Relaxed structures: Cs4RuO4

The outermost plane of O on both faces of a (010) film of Cs4RuO4 was replaced by S or Se. The film has 36 atoms in its cell. They relaxed, at the in-plane lattice that an earlier step gave it.

A (010) film of Cs4RuO4, about 13 Å thick (on the ordered crystal's own axes), spin-polarized, relaxed in PBEsol:
36
Lattice="6.6331 0.0005 0 -3.2638 9.7629 0 0 0 25.568" pbc="T T F"
O 4.374 3.657 6.684
O -1.005 6.106 6.684
Cs 1.917 3.071 7.641
Cs 1.452 6.692 7.641
Ru -1.632 4.881 7.871
Cs 5.247 1.343 8.014
Cs -1.877 8.42 8.014
O 4.157 3.836 9.286
O -0.788 5.928 9.286
O 0.897 1.006 9.681
O 2.472 8.758 9.681
Ru 0 0 11.045
Cs 3.222 1.862 11.147
Cs 0.147 7.901 11.147
Cs -0.239 3.753 11.179
Cs 3.608 6.01 11.179
O 0.854 1.025 12.369
O 2.515 8.738 12.369
O 4.147 3.856 13.199
O -0.778 5.907 13.199
Cs 5.24 1.129 14.389
Cs 1.779 3.02 14.421
Cs 1.59 6.743 14.421
Cs -1.871 8.634 14.389
Ru -1.632 4.881 14.523
O 4.104 3.876 15.887
O -0.735 5.887 15.887
O 0.844 1.046 16.282
O 2.525 8.717 16.282
Cs -0.245 3.539 17.554
Cs 3.615 6.225 17.554
Ru 0 0 17.697
Cs 3.084 1.811 17.927
Cs 0.285 7.952 17.927
O 0.627 1.225 18.884
O 2.742 8.539 18.884

A (010) film of Cs4RuO4, about 13 Å thick (on the ordered crystal's own axes), spin-polarized, relaxed in r2SCAN:
36
Lattice="6.6331 0.0005 0 -3.2638 9.7629 0 0 0 25.568" pbc="T T F"
O 4.395 3.635 6.573
O -1.026 6.129 6.573
Cs 1.874 3.055 7.501
Cs 1.495 6.708 7.501
Ru -1.632 4.881 7.757
Cs 5.192 1.3 7.924
Cs -1.822 8.464 7.924
O 4.165 3.82 9.192
O -0.796 5.943 9.192
O 0.88 1.019 9.658
O 2.489 8.745 9.658
Ru 0 0 11.026
Cs 3.26 1.877 11.123
Cs -0.184 3.779 11.105
Cs 3.553 5.984 11.105
Cs 0.11 7.886 11.123
O 0.85 1.027 12.349
O 2.519 8.736 12.349
O 4.151 3.855 13.219
O -0.782 5.909 13.219
Cs 1.742 3.005 14.445
Cs 1.628 6.759 14.445
Cs 5.185 1.103 14.463
Ru -1.632 4.881 14.541
Cs -1.816 8.66 14.463
O 4.121 3.863 15.91
O -0.752 5.9 15.91
O 0.836 1.062 16.376
O 2.533 8.701 16.376
Cs -0.19 3.582 17.644
Cs 3.56 6.181 17.644
Ru 0 0 17.811
Cs 3.127 1.827 18.067
Cs 0.242 7.936 18.067
O 0.606 1.247 18.995
O 2.763 8.516 18.995

A (010) film of Cs4RuO4, about 13 Å thick (on the ordered crystal's own axes), with S for the outermost O, spin-polarized, relaxed in PBEsol:
36
Lattice="6.6331 0.0005 0 -3.2638 9.7629 0 0 0 25.2079" pbc="T T F"
Cs 2.672 3.027 5.757
Cs 0.698 6.736 5.757
S -0.497 3.725 6.13
S 3.866 6.038 6.13
Ru -1.632 4.881 7.701
Cs 5.294 1.166 7.99
Cs -1.925 8.597 7.99
O 4.045 3.664 8.649
O -0.676 6.099 8.649
O 0.776 1.069 9.727
O 2.593 8.695 9.727
Cs 3.124 1.908 10.859
Cs -0.183 3.683 10.95
Cs 3.553 6.081 10.95
Cs 0.245 7.855 10.859
Ru 0 0 11.096
O 0.863 1.057 12.417
O 2.506 8.706 12.417
O 4.138 3.825 12.79
O -0.769 5.939 12.79
Ru -1.632 4.881 14.112
Cs 5.184 1.199 14.258
Cs 1.877 2.974 14.349
Cs 1.492 6.79 14.349
Cs -1.815 8.564 14.258
O 4.225 3.813 15.481
O -0.856 5.95 15.481
O 0.956 1.217 16.559
O 2.413 8.546 16.559
Cs -0.293 3.716 17.218
Cs 3.662 6.048 17.218
Ru 0 0 17.507
S 5.498 1.157 19.078
S -2.129 8.607 19.078
Cs 2.33 1.855 19.45
Cs 1.04 7.909 19.45

A (010) film of Cs4RuO4, about 13 Å thick (on the ordered crystal's own axes), with S for the outermost O, spin-polarized, relaxed in r2SCAN:
36
Lattice="6.6331 0.0005 0 -3.2638 9.7629 0 0 0 25.2079" pbc="T T F"
Cs 2.701 2.998 5.548
Cs 0.668 6.766 5.548
S -0.478 3.684 6.02
S 3.847 6.079 6.02
Ru -1.632 4.881 7.571
Cs 5.234 1.105 7.924
Cs -1.865 8.658 7.924
O 4.02 3.69 8.526
O -0.651 6.073 8.526
O 0.757 1.087 9.693
O 2.612 8.676 9.693
Cs 3.153 1.914 10.846
Cs 0.216 7.85 10.846
Cs -0.145 3.714 10.888
Cs 3.515 6.049 10.888
Ru 0 0 11.075
O 0.863 1.066 12.402
O 2.506 8.697 12.402
O 4.138 3.816 12.806
O -0.769 5.948 12.806
Ru -1.632 4.881 14.133
Cs 5.147 1.168 14.32
Cs -1.777 8.595 14.32
Cs 1.848 2.968 14.362
Cs 1.521 6.795 14.362
O 4.244 3.795 15.515
O -0.875 5.968 15.515
O 0.981 1.192 16.682
O 2.389 8.572 16.682
Cs -0.233 3.777 17.284
Cs 3.602 5.987 17.284
Ru 0 0 17.637
S 5.479 1.198 19.188
S -2.11 8.566 19.188
Cs 2.3 1.884 19.66
Cs 1.069 7.879 19.66
